Ba2MgO2Cl2 (C2/m)

Ba2MgO2Cl2 was derived from Sr2HgO2Cl2 (C2/m; itself a constructed crystal) by replacing Sr by Ba, then replacing Hg by Mg.

Method
Our DFT code relaxed the cell in r2SCAN, with our DFT code's soft PAW datasets, plane waves to 500 eV, Gaussian smearing of 0.02 eV. That geometry also served for the hybrid HSE06 (our DFT code) and the hybrid M05 (VASP). A copy was also relaxed with PBEsol (our DFT code).

Computing times, on virtual CPUs of a shared AMD EPYC server
Method | k-points | One run
r2SCAN (our DFT code) | 7×7×4 | 68 s on 1 CPU
PBEsol (our DFT code) | 7×7×4 | 32 s on 1 CPU
r2SCAN+D3(BJ)-ATM (our DFT code) | 7×7×4 | 29 s on 1 CPU
M05 (VASP) | 4×4×2 | not given
HSE06 (our DFT code) | 4×4×2 | 32 s on 1 CPU
HSE06+BSE (VASP) | 6×6×3 | not given
One run is the wall time to compute the 7-atom cell from scratch, at fixed geometry with those k-points, plus any analysis of its bands, orbitals and charges, which differs between methods. The time of a method with +BSE in its name includes its semilocal bands and screening, but not the run whose gap it borrows.

M05 is a global hybrid meta-GGA of the Minnesota family, with many parameters that were fitted to molecules. M05 typically makes a semiconductor's gap 0.8 eV too wide.

Structure
The crystal is monoclinic (C2/m). Its primitive cell in fractional coordinates:
a, b, c = 6.434, 6.434, 7.411 Å; α, β, γ = 119.06°, 119.06°, 37.15°
O 0.1729 0.1729 0.0715
O 0.8271 0.8271 0.9285
Cl 0.4468 0.4468 0.6915
Cl 0.5532 0.5532 0.3085
Ba 0.1961 0.1961 0.7467
Ba 0.8039 0.8039 0.2533
Mg 0 0 0

Ba has 3 O at 2.52 to 2.56 Å; Mg has 4 Cl at 2.89 and 2 O at 1.89 Å.

Properties
Property | Method and value
Band gap (eV) | r2SCAN gives 4.36, HSE06 gives 5.11, PBEsol gives 3.70, M05 gives 6.30
Formation energy (eV/atom) | r2SCAN gives −2.780, PBEsol gives −2.567
Volume per atom (Å³) | r2SCAN gives 22.73, PBEsol gives 22.01
Bulk modulus (GPa) | PBEsol gives 39
Harmonic-mean electron mass (m_e) | r2SCAN gives 0.405, PBEsol gives 0.378
Harmonic-mean hole mass (m_e) | r2SCAN gives 2.35, PBEsol gives 2.15
Mean electronic permittivity | r2SCAN gives 3.23, PBEsol gives 3.56

In r2SCAN the gap is indirect; the valence edge is mainly O p. Excitons were added by the Bethe-Salpeter equation (HSE06+BSE, in VASP), on PBEsol bands moved rigidly to the gap of HSE06. The equation's k-mesh and limited bands can put its refractive index 5% off, or 10% near the absorption edge. HSE06's gap is often 1 to 3 eV too narrow in a wide-gap crystal, and about 1 eV in a thin film, which puts the excitons too low by as much, and an index up to 15% too high. In HSE06+BSE, the mean refractive index at 589 nm is 1.99.

Stability
At 0 K, r2SCAN finds it unstable, with imaginary vibration at the zone centre (down to 36i cm⁻¹), though PBEsol finds no imaginary vibration at the zone centre.